Relaxed structures from a DFT study of a free-standing (100) film of 6 cation layers cut from polar orthorhombic (Pca21) ZrO2; polar axis c, 1×2 cell, bare, doped with 1 Si for Zr per 51 Å² cell

They can include metastable forms, forms that only their symmetry keeps from distorting, and reference structures, such as a clean host or a free molecule. Many lattices were held, and may come from another functional. Learned potentials proposed many of the starting structures, and made any amorphous part.

A film (48 O, 1 Si and 23 Zr atoms), relaxed in r2SCAN+rVV10:
72
Lattice="5.0622 0 0 0 10.1693 0 0 0 29.4" pbc="T T F"
O 2.473 2.457 6.982
O 2.508 7.591 7.019
O 0.013 5.177 7.138
O 5.054 0.06 7.179
Zr 1.286 3.758 7.912
Zr 1.294 8.849 7.959
Zr 3.736 1.274 8.078
Zr 3.769 6.361 8.079
O 4.842 2.805 8.781
O 4.894 7.866 8.866
O 2.448 5.037 8.971
O 2.424 10.13 9.055
O 2.399 2.513 9.583
O 2.443 7.598 9.631
O 4.832 0.331 9.901
O 4.853 5.392 9.856
Zr 3.717 3.779 10.522
Zr 3.738 8.87 10.574
Zr 1.317 1.251 10.813
Zr 1.284 6.354 10.8
O 0.264 2.939 11.437
O 0.258 8.037 11.519
O 2.63 5.066 11.73
O 2.669 10.152 11.831
O 2.688 2.529 12.157
O 2.68 7.627 12.238
O 0.25 5.512 12.545
O 0.281 0.439 12.611
Zr 1.32 3.785 13.145
Zr 1.352 8.883 13.233
Zr 3.704 1.266 13.486
Zr 3.755 6.373 13.494
O 4.709 3.022 14.078
O 4.839 8.063 14.204
O 2.406 5.082 14.393
O 2.371 10.159 14.547
O 2.254 2.537 14.723
O 2.438 7.631 14.894
O 4.804 5.551 15.233
O 4.733 0.489 15.278
Zr 3.624 3.852 15.732
Zr 3.769 8.893 15.935
Zr 1.343 1.214 16.138
Zr 1.271 6.478 16.191
O 0.064 2.854 16.854
O 0.396 8.251 16.867
O 2.598 5.151 17.052
O 2.767 0.075 17.198
O 2.596 2.636 17.18
O 2.789 7.736 17.625
O 0.205 5.617 17.858
O 0.452 0.522 18.078
Zr 1.269 3.859 18.346
Zr 3.827 1.658 18.525
Zr 1.592 9.087 18.726
Zr 3.787 6.433 18.94
O 4.769 3.111 19.524
O 2.293 2.676 19.609
O 0.15 7.919 19.597
O 2.281 5.203 19.663
O 3.047 0.214 19.913
O 2.712 7.747 20.355
O 4.664 5.465 20.663
O 0.736 0.2 20.974
Zr 3.259 3.822 21.028
Zr 1.292 6.4 21.287
Zr 4.347 8.913 21.347
Si 2.245 0.662 21.406
O 2.712 2.095 21.965
O 2.253 5.018 22.258
O 0.288 7.68 22.418
O 2.912 9.74 22.402

A film (48 O, 1 Si and 23 Zr atoms), relaxed in r2SCAN+rVV10:
72
Lattice="5.0622 0 0 0 10.1693 0 0 0 29.4" pbc="T T F"
O 2.49 2.405 7.023
O 2.5 7.501 7.037
O 0.007 0.005 7.191
O 0.012 5.098 7.187
Zr 1.295 3.689 7.96
Zr 1.298 8.778 7.97
Zr 3.753 1.204 8.106
Zr 3.761 6.29 8.113
O 4.86 2.731 8.834
O 4.879 7.809 8.856
O 2.441 4.969 9.043
O 2.437 10.057 9.058
O 2.417 2.442 9.627
O 2.438 7.523 9.648
O 4.844 0.255 9.911
O 4.849 5.335 9.91
Zr 3.729 3.707 10.57
Zr 3.748 8.791 10.583
Zr 1.318 1.178 10.837
Zr 1.311 6.269 10.841
O 0.263 2.866 11.487
O 0.287 7.966 11.502
O 2.66 4.988 11.817
O 2.673 10.075 11.825
O 2.675 2.451 12.212
O 2.7 7.54 12.25
O 0.283 0.355 12.613
O 0.274 5.444 12.601
Zr 1.32 3.708 13.209
Zr 1.361 8.798 13.233
Zr 3.723 1.186 13.5
Zr 3.733 6.261 13.529
O 4.727 2.942 14.124
O 4.82 7.98 14.164
O 2.368 5.003 14.503
O 2.386 10.082 14.513
O 2.308 2.463 14.808
O 2.428 7.537 14.895
O 4.754 0.381 15.273
O 4.769 5.482 15.291
Zr 3.644 3.752 15.847
Zr 3.804 8.771 15.901
Zr 1.336 1.157 16.128
Zr 1.315 6.326 16.208
O 0.117 2.803 16.821
O 0.437 8.124 16.818
O 2.75 10.127 17.108
O 2.621 5.024 17.176
O 2.566 2.509 17.368
O 2.84 7.585 17.619
O 0.233 5.503 17.901
O 0.443 0.422 18.043
Zr 1.207 3.74 18.484
Zr 3.778 1.354 18.576
Zr 1.628 8.935 18.619
Zr 3.747 6.2 18.983
O 4.48 3.051 19.364
O 0.092 7.907 19.549
O 3.037 10.023 19.692
O 2.301 4.985 19.776
O 1.95 2.399 19.944
O 2.68 7.563 20.426
O 4.739 5.371 20.646
O 0.484 0.328 21.002
Zr 4.298 8.871 21.087
Zr 3.467 3.572 21.308
Si 1.229 1.757 21.356
Zr 1.336 6.22 21.391
O 0.142 2.809 21.924
O 2.603 1.842 22.194
O 0.236 7.717 22.274
O 2.446 4.969 22.377

A film (48 O, 1 Si and 23 Zr atoms), relaxed in r2SCAN+rVV10:
72
Lattice="5.0622 0 0 0 10.1693 0 0 0 29.3" pbc="T T F"
O 2.483 2.503 6.982
O 2.475 7.581 7
O 5.055 0.09 7.127
O 5.052 5.175 7.148
Zr 1.283 3.78 7.923
Zr 1.274 8.868 7.924
Zr 3.746 1.29 8.052
Zr 3.741 6.374 8.071
O 4.866 2.8 8.803
O 4.859 7.89 8.805
O 2.425 5.057 9.013
O 2.43 10.145 8.994
O 2.422 2.527 9.588
O 2.419 7.61 9.614
O 4.847 0.316 9.838
O 4.838 5.413 9.869
Zr 3.724 3.792 10.537
Zr 3.733 8.878 10.536
Zr 1.301 1.263 10.774
Zr 1.3 6.347 10.804
O 0.25 2.939 11.453
O 0.251 8.024 11.459
O 2.649 5.069 11.785
O 2.648 10.156 11.755
O 2.661 2.535 12.18
O 2.659 7.615 12.228
O 0.252 0.411 12.523
O 0.252 5.507 12.569
Zr 1.323 3.793 13.182
Zr 1.313 8.877 13.186
Zr 3.722 1.26 13.439
Zr 3.714 6.338 13.495
O 4.773 2.975 14.099
O 4.771 8.054 14.112
O 2.369 10.168 14.424
O 2.362 5.079 14.484
O 2.369 2.547 14.8
O 2.37 7.615 14.893
O 4.765 0.411 15.174
O 4.758 5.539 15.262
Zr 3.691 3.813 15.845
Zr 3.737 8.867 15.848
Zr 1.318 1.255 16.045
Zr 1.317 6.346 16.195
O 0.213 2.937 16.753
O 0.27 8.068 16.814
O 2.661 0.008 17.015
O 2.63 5.05 17.148
O 2.604 2.515 17.464
O 2.653 7.581 17.643
O 0.314 0.427 17.805
O 0.238 5.47 17.927
Zr 1.259 3.76 18.515
Zr 3.742 1.247 18.63
Zr 1.313 8.955 18.561
Zr 3.725 6.304 18.893
O 4.652 2.938 19.364
O 5.007 7.834 19.549
O 2.937 9.805 19.48
O 2.438 4.924 19.757
O 2.244 2.245 20.226
O 0.3 0.203 20.417
O 2.642 7.46 20.534
O 4.862 5.218 20.656
Zr 3.74 3.627 21.212
Zr 3.93 8.98 21.199
Si 1.305 1.25 21.261
Zr 1.331 6.227 21.458
O 0.211 2.312 21.924
O 2.448 0.306 21.978
O 0.097 7.724 22.193
O 2.501 4.821 22.318

A film (48 O, 1 Si and 23 Zr atoms), relaxed in r2SCAN+rVV10:
72
Lattice="5.0622 0 0 0 10.1693 0 0 0 29" pbc="T T F"
O 5.045 0.109 6.995
O 2.517 2.651 6.986
O 5.043 5.197 6.981
O 2.513 7.738 6.992
Zr 3.779 1.383 7.936
Zr 1.248 3.925 7.92
Zr 3.78 6.465 7.931
Zr 1.249 9.008 7.937
O 2.517 0.106 8.879
O 5.055 2.651 8.864
O 2.508 5.195 8.861
O 5.042 7.74 8.876
O 5.047 0.113 9.613
O 2.529 2.644 9.603
O 5.037 5.2 9.597
O 2.513 7.735 9.61
Zr 1.256 1.384 10.581
Zr 3.784 3.922 10.581
Zr 1.244 6.461 10.579
Zr 3.778 9.009 10.58
O 2.514 0.105 11.594
O 0.016 2.675 11.568
O 2.5 5.181 11.565
O 5.047 7.745 11.588
O 5.045 0.117 12.207
O 2.536 2.646 12.203
O 5.042 5.207 12.195
O 2.515 7.734 12.204
Zr 3.756 1.348 13.217
Zr 1.251 3.921 13.195
Zr 3.802 6.491 13.204
Zr 1.245 9.007 13.219
O 2.48 0.123 14.25
O 5.001 2.659 14.195
O 2.567 5.181 14.193
O 0 7.728 14.243
O 5.023 0.082 14.814
O 2.426 2.685 14.829
O 0.073 5.158 14.812
O 2.523 7.757 14.808
Zr 1.177 1.39 15.828
Zr 3.795 3.918 15.757
Zr 1.331 6.438 15.823
Zr 3.785 8.989 15.892
O 4.658 2.363 16.726
O 2.872 5.427 16.736
O 5.012 7.56 16.84
O 2.538 0.241 16.855
O 2.549 7.793 17.447
O 5.007 0.005 17.453
O 2.196 2.849 17.546
O 0.252 4.918 17.51
Zr 3.756 1.439 18.427
Si 1.22 3.895 18.412
Zr 3.784 6.347 18.437
Zr 1.25 8.988 18.427
O 2.228 4.923 19.249
O 0.187 2.893 19.256
O 5.059 7.743 19.381
O 2.558 10.163 19.409
O 5.043 0.18 20.104
O 2.606 7.515 20.093
O 2.825 2.368 20.193
O 4.726 5.375 20.191
Zr 1.225 6.367 21.023
Zr 3.841 8.911 20.988
Zr 1.387 1.255 21.075
Zr 3.846 3.825 21.081
O 2.427 5.028 21.936
O 0.147 2.612 21.953
O 0.071 7.732 21.982
O 2.552 10.101 22.019

A film (48 O, 1 Si and 23 Zr atoms), relaxed in r2SCAN+rVV10:
72
Lattice="5.0622 0 0 0 10.1693 0 0 0 29" pbc="T T F"
O 5.051 0.05 6.986
O 2.517 2.596 6.99
O 5.049 5.137 6.998
O 2.52 7.677 6.995
Zr 3.785 1.323 7.925
Zr 1.254 3.865 7.939
Zr 3.784 6.409 7.94
Zr 1.253 8.951 7.934
O 2.526 0.051 8.864
O 5.044 2.595 8.868
O 2.517 5.14 8.883
O 5.055 7.675 8.879
O 0 0.045 9.603
O 2.511 2.599 9.607
O 5.053 5.133 9.617
O 2.525 7.679 9.613
Zr 1.259 1.315 10.585
Zr 3.788 3.854 10.585
Zr 1.264 6.4 10.584
Zr 3.798 8.946 10.583
O 2.551 0.065 11.569
O 5.039 2.574 11.574
O 2.536 5.141 11.597
O 0.001 7.671 11.592
O 0.013 0.042 12.201
O 2.522 2.602 12.209
O 0.008 5.131 12.213
O 2.536 7.683 12.207
Zr 3.806 1.329 13.202
Zr 1.298 3.9 13.22
Zr 3.806 6.412 13.224
Zr 1.253 8.928 13.21
O 2.496 0.062 14.196
O 0.063 2.584 14.204
O 5.051 7.69 14.247
O 2.57 5.126 14.255
O 4.993 0.085 14.822
O 2.641 2.556 14.835
O 0.032 5.161 14.821
O 2.533 7.656 14.812
Zr 1.28 1.317 15.766
Zr 3.898 3.84 15.84
Zr 3.744 8.96 15.826
Zr 1.29 6.405 15.896
O 0.414 2.869 16.738
O 2.204 9.974 16.74
O 0.064 7.842 16.849
O 2.534 4.99 16.858
O 2.531 7.607 17.449
O 4.825 0.312 17.526
O 2.876 2.377 17.549
O 0.07 5.228 17.461
Si 3.851 1.336 18.421
Zr 1.32 3.792 18.441
Zr 3.832 6.421 18.433
Zr 1.296 9.052 18.439
O 2.84 0.309 19.259
O 4.875 2.345 19.268
O 2.55 5.218 19.408
O 0.042 7.642 19.395
O 0.075 5.02 20.11
O 2.504 7.856 20.096
O 2.258 2.847 20.203
O 0.36 10.012 20.197
Zr 1.28 6.451 20.996
Zr 3.891 8.987 21.038
Zr 1.275 1.366 21.093
Zr 3.734 3.927 21.066
O 2.68 0.158 21.948
O 4.961 2.576 21.962
O 2.574 5.264 22.014
O 5.051 7.636 21.996

A film (48 O, 1 Si and 23 Zr atoms), relaxed in r2SCAN+rVV10:
72
Lattice="5.0622 0 0 0 10.1693 0 0 0 29" pbc="T T F"
O 0.037 0.1 7.025
O 2.564 2.668 6.988
O 0.011 5.136 6.997
O 2.51 7.674 7.036
Zr 3.822 1.389 7.915
Zr 3.803 6.397 7.922
Zr 1.289 3.897 7.974
Zr 1.274 8.977 7.99
O 2.611 0.091 8.852
O 0.052 2.582 8.9
O 2.533 5.197 8.924
O 4.988 7.707 8.871
O 2.55 2.67 9.599
O 0.017 5.122 9.614
O 0.131 0.008 9.665
O 2.387 7.808 9.677
Zr 1.327 1.377 10.585
Zr 1.167 6.479 10.612
Zr 3.786 9.007 10.557
Zr 3.777 3.93 10.658
O 2.844 0.346 11.505
O 4.675 7.464 11.51
O 4.989 2.471 11.606
O 2.555 5.351 11.62
O 2.52 2.736 12.178
O 5.015 5.084 12.196
O 2.202 7.962 12.338
O 0.23 10.001 12.332
Zr 3.76 1.296 13.196
Zr 1.233 3.899 13.198
Zr 3.759 6.512 13.206
Si 1.22 8.988 13.211
O 0.24 7.975 14.108
O 2.202 10.009 14.096
O 5.006 2.733 14.21
O 2.508 5.075 14.218
O 2.541 2.46 14.753
O 4.972 5.349 14.765
O 4.664 0.352 14.879
O 2.846 7.458 14.882
Zr 3.76 3.9 15.74
Zr 1.159 1.339 15.79
Zr 1.301 6.458 15.797
Zr 3.764 8.984 15.845
O 2.413 0.051 16.78
O 5.016 2.647 16.806
O 2.503 5.15 16.813
O 0.044 7.744 16.787
O 4.982 0.074 17.443
O 2.477 2.622 17.385
O 5.041 5.174 17.392
O 2.538 7.722 17.447
Zr 3.742 1.382 18.412
Zr 1.23 3.898 18.403
Zr 3.778 6.415 18.419
Zr 1.228 8.983 18.426
O 2.501 0.094 19.387
O 5.03 2.621 19.388
O 2.488 5.176 19.393
O 5.019 7.704 19.392
O 5.042 0.07 20.14
O 2.498 2.631 20.105
O 5.02 5.167 20.111
O 2.478 7.725 20.145
Zr 1.234 1.356 21.06
Zr 3.76 3.897 21.061
Zr 1.225 6.438 21.065
Zr 3.762 8.982 21.071
O 2.504 0.098 22.008
O 5.029 2.632 22.001
O 2.491 5.161 22.005
O 5.018 7.698 22.012
